Relaxed structures from a DFT study of Cl on O's site in a stack of monoclinic HfO2(010) between W(110) electrodes with 5.6 more O per nm²

They can include metastable forms and reference structures, such as a clean host or a free molecule. Learned potentials proposed many of the starting structures, and made any amorphous part.

A periodic cell (ClHf56O123W75), relaxed in r2SCAN:
255
Lattice="10.59 0 0 -1.6816 10.0883 0 -0.566 0.2273 30.3975" pbc="T T T"
W 2.499 0.927 0.026
W 2.652 3.551 0.046
W 10.454 0.116 0.102
W 0.245 5.538 0.066
W 3.051 8.868 0.054
W 6.374 0.512 2.13
W 6.624 3.193 2.149
W 6.862 5.886 2.141
W 4.423 7.918 2.127
W 9.078 1.183 2.192
W 1.194 1.864 2.241
W 3.941 2.527 2.209
W 9.328 3.865 2.187
W 1.435 4.532 2.222
W 4.165 5.217 2.175
W -1.029 6.574 2.173
W 1.668 7.22 2.216
W 7.132 8.581 2.155
W -0.747 9.258 2.227
W 1.972 9.919 2.178
W 10.297 0.166 4.436
W 2.42 0.856 4.432
W 5.136 1.52 4.397
W 7.852 2.188 4.416
W -0.047 2.861 4.422
W 2.685 3.536 4.419
W 5.407 4.205 4.409
W 8.104 4.869 4.407
W 2.939 6.226 4.38
W 5.658 6.898 4.397
W 8.351 7.559 4.409
W 0.478 8.251 4.415
W 3.195 8.922 4.394
W 5.911 9.59 4.394
W 0.206 5.546 4.451
W 6.365 0.524 6.617
W 1.193 1.865 6.637
W 1.41 4.543 6.605
W 4.14 5.207 6.599
W 1.713 7.254 6.607
W 4.424 7.938 6.597
W -0.752 9.251 6.649
W 1.994 9.94 6.634
W 9.09 1.185 6.671
W 3.892 2.546 6.664
W 6.594 3.211 6.657
W 9.306 3.878 6.707
W 6.871 5.892 6.663
W -1.02 6.565 6.674
W 7.151 8.594 6.669
W 2.916 6.24 8.652
W 5.594 6.847 8.695
W 0.553 8.208 8.737
W 2.429 0.783 8.84
W 7.84 2.119 8.837
W 5.895 9.619 8.781
W -0.141 0.217 8.895
W 5.141 1.551 8.863
W 0.003 2.875 8.926
W 2.578 3.578 8.878
W 5.338 4.264 8.887
W 8.148 4.827 8.901
W 0.262 5.608 8.866
W 3.232 8.984 8.875
W 8.319 7.589 8.988
O 6.42 8.115 10.074
O -0.745 4.493 10.26
O 5.178 2.908 10.415
O 7.755 3.407 10.548
O 0.577 6.858 10.485
O 5.228 0.33 10.613
O 7.872 0.749 10.587
O 5.401 5.596 10.581
O 8.662 9.059 10.644
O -0.287 1.597 10.677
O 2.575 0.773 10.865
O 2.835 3.528 10.86
O 8.147 6.519 10.978
Cl 3.297 7.521 10.97
Hf 6.529 2.031 11.585
Hf 1.44 2.215 11.616
Hf -0.674 7.74 11.684
Hf 6.101 7.04 11.819
Hf 9.297 0.144 12.017
Hf 8.468 4.704 12.048
Hf 2.276 10.003 12.148
Hf 3.192 4.959 12.212
O 0.617 8.886 12.717
O 6.026 8.912 12.689
O 6.794 3.75 12.812
O 1.527 3.846 12.868
O 5.369 1.212 13.13
O -0.748 6.216 13.093
O 0.145 1.185 13.153
O 8.042 1.309 13.221
O 4.684 6.256 13.174
O 2.77 1.257 13.298
O 2.047 6.2 13.344
O 7.261 6.152 13.289
O 8.643 8.729 13.323
O 9.497 3.743 13.451
O 4.136 3.805 13.532
O 3.266 8.868 13.585
Hf 0.552 4.945 14.232
Hf 4.994 9.913 14.218
Hf 5.843 4.839 14.286
Hf -0.31 9.956 14.264
Hf 4.06 2.099 14.733
Hf 9.372 2.122 14.707
Hf 8.528 7.121 14.718
Hf 3.239 7.158 14.717
O -0.334 8.197 15.32
O 5.022 8.198 15.317
O 5.782 3.14 15.391
O 0.485 3.183 15.377
O 7.939 0.716 15.715
O -0.007 0.699 15.769
O 2.635 0.714 15.752
O 5.296 0.699 15.787
O -0.864 5.764 15.781
O 1.776 5.769 15.788
O 4.453 5.756 15.808
O 7.093 5.763 15.759
O 8.43 3.183 16.138
O 7.624 8.223 16.14
O 3.139 3.18 16.164
O 2.324 8.211 16.189
Hf 1.413 2.131 16.85
Hf 6.723 2.092 16.853
Hf 0.578 7.161 16.857
Hf 5.876 7.153 16.852
Hf 3.156 4.914 17.288
Hf 8.453 4.896 17.291
Hf 2.325 9.946 17.287
Hf 7.616 9.943 17.277
O 6.731 3.84 17.947
O 0.578 8.903 17.933
O 5.878 8.9 17.925
O 1.435 3.848 17.956
O 0.13 1.242 18.296
O 5.434 1.245 18.307
O -0.712 6.288 18.302
O 4.588 6.3 18.31
O 8.083 1.244 18.385
O 2.784 1.255 18.381
O 1.938 6.306 18.39
O 7.238 6.296 18.385
O 9.369 3.839 18.749
O 4.08 3.853 18.752
O 3.231 8.905 18.771
O 8.513 8.897 18.763
Hf 0.507 4.898 19.434
Hf 5.806 4.899 19.435
Hf -0.329 9.954 19.431
Hf 4.972 9.95 19.439
Hf 4.058 2.121 19.865
Hf 9.353 2.12 19.881
Hf 3.22 7.172 19.867
Hf 8.513 7.171 19.875
O 0.492 3.162 20.518
O 5.789 3.172 20.534
O -0.335 8.217 20.513
O 4.97 8.221 20.523
O 2.635 0.719 20.881
O 7.93 0.727 20.909
O 1.788 5.783 20.871
O 7.083 5.793 20.892
O -0.016 0.731 20.996
O 5.286 0.735 20.98
O -0.853 5.774 20.96
O 4.445 5.784 20.962
O 3.122 3.173 21.304
O 8.424 3.179 21.325
O 2.31 8.228 21.342
O 7.621 8.228 21.372
Hf 1.412 2.102 22.024
Hf 6.708 2.118 22.034
Hf 0.58 7.162 22.008
Hf 5.882 7.187 22.025
Hf 3.156 4.913 22.413
Hf 8.451 4.92 22.449
Hf 2.333 9.959 22.456
Hf 7.606 9.958 22.491
O 1.428 3.851 23.069
O 6.725 3.856 23.113
O 0.581 8.895 23.133
O 5.872 8.912 23.146
O 0.124 1.225 23.547
O 2.779 1.263 23.486
O 5.428 1.256 23.516
O -0.715 6.327 23.468
O 1.956 6.315 23.484
O 4.599 6.329 23.476
O 8.063 1.255 23.57
O 7.247 6.316 23.556
O 4.09 3.879 23.849
O 9.357 3.842 23.868
O 3.243 8.905 23.929
O 8.49 8.898 23.996
Hf 0.511 4.913 24.534
Hf 5.821 4.945 24.565
Hf -0.346 9.898 24.592
Hf 4.941 9.941 24.651
Hf 3.978 2.178 25.003
Hf 3.261 7.152 25.026
Hf 9.279 2.148 25.076
Hf 8.522 7.166 25.115
O 0.395 3.206 25.633
O 5.625 3.306 25.744
O 4.94 8.235 25.798
O -0.386 8.259 25.836
O 2.538 0.772 25.948
O 1.862 5.758 25.93
O 7.816 0.772 26.102
O -0.794 5.768 26.053
O 4.5 5.796 26.12
O 7.148 5.761 26.051
O 5.178 0.888 26.272
O 2.944 3.215 26.346
O 8.199 3.258 26.356
O 2.265 8.31 26.379
O -0.199 0.858 26.488
O 7.497 8.262 26.561
Hf 0.768 7.01 27.129
Hf 6.565 2.347 27.238
Hf 5.952 6.991 27.204
Hf 1.212 2.339 27.287
Hf 2.033 10.006 27.425
Hf 3.482 4.715 27.677
Hf 8.828 4.785 27.688
Hf 7.344 9.957 27.657
O -0.536 3.182 28.27
O 2.314 1.055 28.438
O 2.425 6.362 28.385
O 4.784 3.064 28.532
O 1.894 3.812 28.478
O -0.26 5.954 28.47
O 7.484 1.071 28.632
O 7.643 6.361 28.628
O 1.008 8.576 28.598
O 7.278 3.732 28.686
O 5.045 5.798 28.679
O 5.766 8.47 28.68
O -1.818 9.042 28.993
O 3.372 10.272 29.015
W 4.59 1.806 30.332
W -0.545 3.014 30.257
W 4.818 4.418 30.339
W 7.846 7.7 30.331
W -0.12 8.496 30.309
W 5.42 9.833 30.267
W 7.42 2.382 30.368
W 7.566 5.067 30.355
W 2.372 6.448 30.367
W 5.095 7.142 30.383

A periodic cell (ClHf56O123W75), relaxed in r2SCAN:
255
Lattice="10.59 0 0 -1.6816 10.0883 0 -0.566 0.2273 30.3975" pbc="T T T"
W 2.528 0.909 0.026
W 2.681 3.528 0.045
W 10.478 0.102 0.102
W 0.274 5.523 0.066
W 3.073 8.845 0.054
W 6.409 0.485 2.127
W 6.66 3.17 2.149
W 6.892 5.86 2.144
W 4.457 7.893 2.127
W 9.108 1.154 2.188
W 1.233 1.84 2.237
W 3.976 2.497 2.211
W 9.362 3.835 2.18
W 1.474 4.51 2.219
W 4.197 5.19 2.173
W -0.998 6.544 2.171
W 1.707 7.196 2.22
W 7.165 8.552 2.152
W -0.711 9.233 2.217
W 2.008 9.893 2.181
W 10.331 0.141 4.415
W 2.453 0.822 4.436
W 5.173 1.493 4.393
W 7.872 2.156 4.416
W -0.017 2.831 4.408
W 2.723 3.506 4.424
W 5.431 4.175 4.411
W 8.133 4.845 4.409
W 0.24 5.51 4.442
W 2.985 6.196 4.384
W 5.679 6.863 4.392
W 8.39 7.538 4.399
W 0.509 8.219 4.405
W 3.244 8.898 4.404
W 5.938 9.553 4.4
W 9.127 1.146 6.639
W 1.23 1.833 6.636
W 6.627 3.153 6.645
W 1.445 4.5 6.585
W 4.187 5.181 6.642
W 6.914 5.842 6.626
W 1.76 7.219 6.586
W 7.179 8.528 6.637
W 2.064 9.917 6.612
W 6.405 0.459 6.676
W 3.925 2.517 6.673
W 9.333 3.825 6.69
W -1.001 6.517 6.668
W 4.462 7.878 6.651
W -0.72 9.211 6.659
W 0.652 8.289 8.634
W 2.815 6.163 8.698
W 10.384 0.126 8.814
W 2.465 0.785 8.83
W 7.874 2.067 8.844
W 8.093 4.742 8.845
W 0.265 5.54 8.817
W 5.669 6.853 8.781
W 6 9.556 8.78
W 5.135 1.501 8.874
W 0.018 2.831 8.929
W 2.553 3.541 8.926
W 5.38 4.245 8.876
W 8.29 7.484 9.011
W 3.242 8.922 9.02
O -0.287 7.095 10.043
O -0.803 4.535 10.236
O 5.094 8.295 10.154
O 5.18 2.893 10.394
O 5.19 0.307 10.645
O 7.852 0.747 10.599
O 7.759 3.372 10.554
O 5.145 5.633 10.579
O -0.3 1.598 10.688
O 8.527 9.004 10.659
O 2.515 0.703 10.87
O 2.892 3.443 10.88
Cl 2.567 7.376 10.956
O 7.944 6.586 11.052
Hf 6.513 2.037 11.581
Hf 1.422 2.209 11.615
Hf 6.012 7.129 11.739
Hf -0.785 7.833 11.84
Hf 9.275 0.212 12.002
Hf 8.403 4.742 12.027
Hf 3.19 4.987 12.145
Hf 2.245 10.05 12.189
O 6.047 8.95 12.697
O 6.733 3.794 12.771
O 1.45 3.904 12.77
O 0.594 8.905 12.78
O 5.346 1.242 13.144
O -0.772 6.239 13.067
O 4.653 6.315 13.108
O 0.125 1.212 13.176
O 8.016 1.353 13.223
O 2.743 1.301 13.312
O 7.209 6.197 13.326
O 8.626 8.756 13.337
O 2.039 6.179 13.377
O 9.427 3.795 13.47
O 4.096 3.852 13.529
O 3.273 8.866 13.534
Hf 0.537 4.945 14.224
Hf 4.983 9.933 14.213
Hf 5.81 4.891 14.261
Hf -0.338 10.003 14.321
Hf 4.051 2.151 14.735
Hf 9.345 2.157 14.704
Hf 8.471 7.116 14.748
Hf 3.216 7.178 14.708
O 0.493 3.192 15.347
O -0.381 8.222 15.338
O 4.996 8.226 15.317
O 5.783 3.176 15.371
O 7.92 0.738 15.71
O -0.03 0.728 15.785
O 2.619 0.747 15.763
O 5.276 0.729 15.781
O -0.895 5.777 15.774
O 1.744 5.787 15.803
O 4.424 5.786 15.787
O 7.06 5.776 15.785
O 7.589 8.248 16.14
O 3.13 3.207 16.177
O 8.428 3.197 16.16
O 2.293 8.243 16.163
Hf 6.703 2.116 16.849
Hf 1.398 2.159 16.866
Hf 0.553 7.181 16.854
Hf 5.848 7.176 16.857
Hf 3.135 4.944 17.29
Hf 8.431 4.914 17.303
Hf 2.311 9.967 17.288
Hf 7.594 9.968 17.288
O 6.709 3.858 17.948
O 0.569 8.924 17.936
O 5.86 8.921 17.929
O 1.411 3.875 17.952
O 0.115 1.263 18.303
O 5.418 1.264 18.303
O -0.733 6.306 18.298
O 4.566 6.317 18.303
O 2.768 1.278 18.38
O 8.064 1.265 18.385
O 1.918 6.331 18.395
O 7.215 6.319 18.392
O 4.057 3.875 18.756
O 9.349 3.86 18.761
O 3.219 8.92 18.764
O 8.499 8.914 18.76
Hf 0.489 4.919 19.443
Hf 5.788 4.916 19.441
Hf -0.342 9.968 19.436
Hf 4.955 9.97 19.444
Hf 4.044 2.14 19.866
Hf 9.341 2.136 19.886
Hf 3.203 7.19 19.871
Hf 8.497 7.187 19.878
O 0.483 3.177 20.518
O 5.778 3.187 20.533
O -0.349 8.232 20.514
O 4.956 8.237 20.523
O 2.625 0.733 20.88
O 7.92 0.74 20.908
O 1.776 5.798 20.873
O 7.071 5.805 20.894
O -0.027 0.745 20.998
O 5.274 0.75 20.978
O -0.866 5.791 20.961
O 4.431 5.801 20.959
O 3.112 3.187 21.305
O 8.414 3.192 21.328
O 2.296 8.245 21.34
O 7.609 8.242 21.369
Hf 1.403 2.113 22.027
Hf 6.699 2.129 22.036
Hf 0.57 7.177 22.013
Hf 5.871 7.199 22.027
Hf 3.148 4.924 22.417
Hf 8.443 4.931 22.453
Hf 2.325 9.971 22.462
Hf 7.6 9.969 22.496
O 1.421 3.862 23.068
O 6.718 3.865 23.112
O 0.573 8.908 23.136
O 5.866 8.923 23.145
O 0.119 1.233 23.547
O 2.773 1.277 23.484
O 5.423 1.263 23.514
O -0.721 6.334 23.468
O 1.949 6.327 23.481
O 4.593 6.335 23.473
O 8.057 1.267 23.568
O 7.24 6.327 23.552
O 4.084 3.885 23.848
O 9.35 3.85 23.869
O 3.238 8.912 23.927
O 8.484 8.904 23.997
Hf 0.506 4.919 24.537
Hf 5.816 4.952 24.567
Hf -0.353 9.907 24.603
Hf 4.937 9.947 24.657
Hf 3.98 2.182 25.002
Hf 3.26 7.157 25.026
Hf 9.279 2.151 25.076
Hf 8.521 7.168 25.114
O 0.395 3.21 25.633
O 5.629 3.308 25.743
O 4.943 8.236 25.794
O -0.385 8.26 25.834
O 2.551 0.772 25.944
O 1.861 5.762 25.922
O 7.146 5.763 26.041
O 7.829 0.768 26.098
O -0.795 5.771 26.055
O 4.499 5.799 26.12
O 5.188 0.886 26.267
O 2.946 3.219 26.342
O 8.202 3.258 26.357
O 2.269 8.311 26.377
O -0.185 0.849 26.474
O 7.502 8.259 26.562
Hf 0.774 7.01 27.129
Hf 6.569 2.344 27.241
Hf 5.958 6.988 27.204
Hf 1.221 2.337 27.285
Hf 2.044 10.004 27.429
Hf 3.497 4.708 27.68
Hf 8.845 4.774 27.693
Hf 7.36 9.952 27.656
O -0.521 3.168 28.269
O 2.32 1.046 28.432
O 2.442 6.354 28.38
O 4.805 3.046 28.523
O 1.91 3.801 28.48
O -0.234 5.935 28.469
O 7.5 1.06 28.624
O 7.66 6.348 28.624
O 1.019 8.569 28.59
O 7.296 3.717 28.691
O 5.068 5.778 28.676
O 5.772 8.46 28.676
O -1.805 9.028 28.992
O 3.392 10.25 29.012
W 4.622 1.785 30.338
W -0.522 2.996 30.265
W 4.842 4.396 30.336
W 7.876 7.678 30.338
W -0.092 8.478 30.311
W 5.44 9.818 30.263
W 7.443 2.362 30.361
W 7.593 5.05 30.354
W 2.403 6.432 30.366
W 5.123 7.122 30.38

A periodic cell (ClHf56O123W75), relaxed in r2SCAN:
255
Lattice="10.59 0 0 -1.6816 10.0883 0 -0.566 0.2273 30.3975" pbc="T T T"
W 2.527 0.935 0.014
W 2.68 3.553 0.037
W 3.075 8.874 0.046
W 10.479 0.123 0.096
W 0.274 5.548 0.06
W 6.411 0.52 2.116
W 6.663 3.201 2.137
W 6.896 5.894 2.135
W 4.462 7.925 2.117
W 7.165 8.585 2.146
W 9.114 1.188 2.183
W 1.232 1.871 2.228
W 3.975 2.533 2.199
W 9.365 3.869 2.173
W 1.47 4.541 2.213
W 4.2 5.224 2.161
W -0.994 6.579 2.167
W 1.707 7.226 2.208
W -0.707 9.264 2.213
W 2.008 9.921 2.175
W 10.329 0.182 4.411
W 2.454 0.86 4.422
W 5.182 1.534 4.377
W 7.88 2.2 4.404
W -0.013 2.873 4.412
W 2.727 3.545 4.401
W 5.437 4.216 4.391
W 8.14 4.888 4.402
W 0.25 5.554 4.43
W 2.986 6.235 4.369
W 5.684 6.906 4.384
W 8.388 7.577 4.399
W 0.511 8.254 4.405
W 3.246 8.94 4.38
W 5.936 9.598 4.391
W 6.404 0.516 6.649
W 1.223 1.854 6.602
W 3.938 2.558 6.629
W 6.651 3.224 6.628
W 1.462 4.546 6.594
W 4.192 5.228 6.612
W 6.918 5.896 6.63
W 1.787 7.267 6.584
W 4.453 7.92 6.639
W 7.178 8.61 6.622
W -0.715 9.256 6.643
W 2.071 9.975 6.595
W 9.125 1.198 6.661
W 9.347 3.883 6.69
W -1.003 6.558 6.67
W 0.694 8.341 8.609
W 5.683 6.984 8.737
W 2.457 0.822 8.825
W 7.82 2.158 8.846
W 2.569 3.471 8.804
W 5.39 4.314 8.835
W 0.359 5.563 8.797
W 2.958 6.234 8.754
W 5.929 9.578 8.777
W 10.4 0.196 8.859
W 5.159 1.661 8.864
W 0.007 2.896 8.897
W 8.259 7.596 8.932
W 8.056 4.859 8.983
W 3.254 9.01 9.055
O -0.444 7.243 9.845
O -0.686 4.433 10.14
O 4.651 5.833 10.239
O 5.167 3.072 10.439
O 5.198 0.541 10.575
O 7.826 0.725 10.553
O -0.309 1.559 10.641
O 7.819 3.357 10.597
O 8.547 8.991 10.629
O 8.075 6.232 10.686
O 2.728 3.502 10.832
O 2.551 0.737 10.858
Cl 1.592 6.181 10.898
O 3.256 8.301 11.145
Hf 4.998 7.567 11.495
Hf 6.474 2.046 11.562
Hf 1.406 2.139 11.64
Hf -0.788 7.732 11.786
Hf 9.231 0.129 11.98
Hf 8.327 4.749 12.103
Hf 2.299 9.906 12.083
Hf 3.112 4.794 12.308
O 5.919 8.958 12.603
O 0.578 8.835 12.661
O 6.688 3.736 12.796
O 1.491 3.71 12.975
O 4.566 6.222 13.025
O 0.095 1.131 13.143
O 5.341 1.158 13.12
O -0.774 6.177 13.053
O 8.004 1.295 13.221
O 2.726 1.196 13.316
O 7.269 6.093 13.332
O 8.6 8.677 13.269
O 9.43 3.729 13.476
O 2.024 6.084 13.496
O 4.141 3.724 13.588
O 3.211 8.858 13.673
Hf 5.813 4.872 14.249
Hf 0.491 4.882 14.289
Hf -0.326 9.938 14.277
Hf 4.953 9.923 14.25
Hf 4.047 2.045 14.739
Hf 9.33 2.099 14.702
Hf 8.442 7.069 14.713
Hf 3.187 7.144 14.763
O -0.347 8.155 15.281
O 5.027 8.158 15.281
O 0.434 3.149 15.42
O 5.786 3.129 15.381
O 7.915 0.699 15.721
O -0.025 0.658 15.758
O 2.613 0.672 15.773
O 5.285 0.67 15.805
O -0.927 5.737 15.771
O 4.404 5.74 15.782
O 7.035 5.738 15.798
O 1.7 5.724 15.875
O 7.6 8.203 16.141
O 3.119 3.142 16.173
O 8.411 3.156 16.16
O 2.302 8.175 16.24
Hf 1.397 2.101 16.864
Hf 6.697 2.095 16.855
Hf 0.526 7.149 16.865
Hf 5.842 7.137 16.856
Hf 3.121 4.886 17.293
Hf 8.418 4.875 17.302
Hf 2.3 9.928 17.311
Hf 7.594 9.924 17.28
O 0.547 8.891 17.944
O 5.848 8.889 17.918
O 1.424 3.81 17.983
O 6.71 3.823 17.968
O 0.108 1.22 18.299
O 5.411 1.232 18.315
O -0.745 6.269 18.302
O 4.554 6.28 18.302
O 2.764 1.234 18.398
O 8.065 1.225 18.392
O 1.906 6.285 18.42
O 7.206 6.286 18.399
O 4.063 3.836 18.761
O 9.352 3.825 18.757
O 3.209 8.893 18.789
O 8.487 8.88 18.769
Hf 0.489 4.883 19.442
Hf 5.781 4.89 19.444
Hf -0.352 9.94 19.445
Hf 4.956 9.94 19.444
Hf 4.043 2.108 19.872
Hf 9.336 2.106 19.884
Hf 3.197 7.154 19.872
Hf 8.492 7.155 19.88
O 0.475 3.148 20.529
O 5.771 3.164 20.546
O -0.353 8.203 20.519
O 4.96 8.206 20.52
O 2.62 0.706 20.891
O 7.916 0.715 20.915
O 1.77 5.767 20.889
O 7.067 5.78 20.902
O -0.031 0.717 21
O 5.275 0.723 20.985
O -0.868 5.762 20.963
O 4.428 5.774 20.963
O 3.109 3.163 21.311
O 8.411 3.168 21.328
O 2.297 8.215 21.347
O 7.61 8.217 21.377
Hf 1.401 2.094 22.028
Hf 6.698 2.109 22.036
Hf 0.568 7.153 22.012
Hf 5.87 7.181 22.026
Hf 3.145 4.903 22.417
Hf 8.442 4.909 22.452
Hf 2.323 9.949 22.46
Hf 7.598 9.948 22.495
O 1.424 3.841 23.077
O 6.722 3.845 23.12
O 0.574 8.886 23.14
O 5.866 8.905 23.149
O 2.774 1.256 23.489
O 5.422 1.25 23.519
O -0.721 6.319 23.471
O 1.949 6.308 23.49
O 4.594 6.322 23.475
O 0.118 1.218 23.55
O 8.058 1.249 23.573
O 7.242 6.309 23.559
O 4.089 3.873 23.85
O 9.356 3.836 23.869
O 3.243 8.898 23.927
O 8.489 8.891 23.997
Hf 0.511 4.909 24.537
Hf 5.82 4.942 24.564
Hf -0.347 9.896 24.599
Hf 4.94 9.94 24.653
Hf 3.98 2.172 24.999
Hf 3.262 7.147 25.022
Hf 9.282 2.142 25.074
Hf 8.526 7.158 25.111
O 0.399 3.201 25.632
O 5.627 3.305 25.746
O 4.943 8.232 25.797
O -0.383 8.254 25.837
O 2.55 0.765 25.947
O 1.867 5.753 25.933
O 7.826 0.766 26.101
O -0.788 5.765 26.054
O 4.506 5.796 26.115
O 7.153 5.757 26.053
O 5.191 0.886 26.267
O 2.95 3.212 26.345
O 8.206 3.255 26.358
O 2.271 8.31 26.373
O -0.186 0.852 26.483
O 7.505 8.259 26.558
Hf 0.778 7.012 27.126
Hf 6.572 2.347 27.236
Hf 5.959 6.994 27.196
Hf 1.22 2.341 27.287
Hf 2.049 10.005 27.422
Hf 3.495 4.716 27.669
Hf 8.839 4.785 27.685
Hf 7.357 9.953 27.651
O -0.521 3.187 28.265
O 2.331 1.058 28.429
O 2.445 6.367 28.377
O 4.803 3.065 28.528
O 1.907 3.818 28.473
O -0.244 5.954 28.467
O 7.506 1.079 28.625
O 7.663 6.367 28.628
O 1.028 8.579 28.594
O 7.29 3.735 28.687
O 5.064 5.796 28.67
O 5.776 8.476 28.669
O -1.799 9.046 28.988
O 3.401 10.275 29.006
W 4.619 1.803 30.33
W -0.517 3.022 30.256
W 4.844 4.421 30.327
W 7.869 7.705 30.327
W -0.093 8.506 30.308
W 5.444 9.84 30.257
W 7.455 2.385 30.353
W 7.591 5.073 30.352
W 2.402 6.454 30.36
W 5.12 7.147 30.371
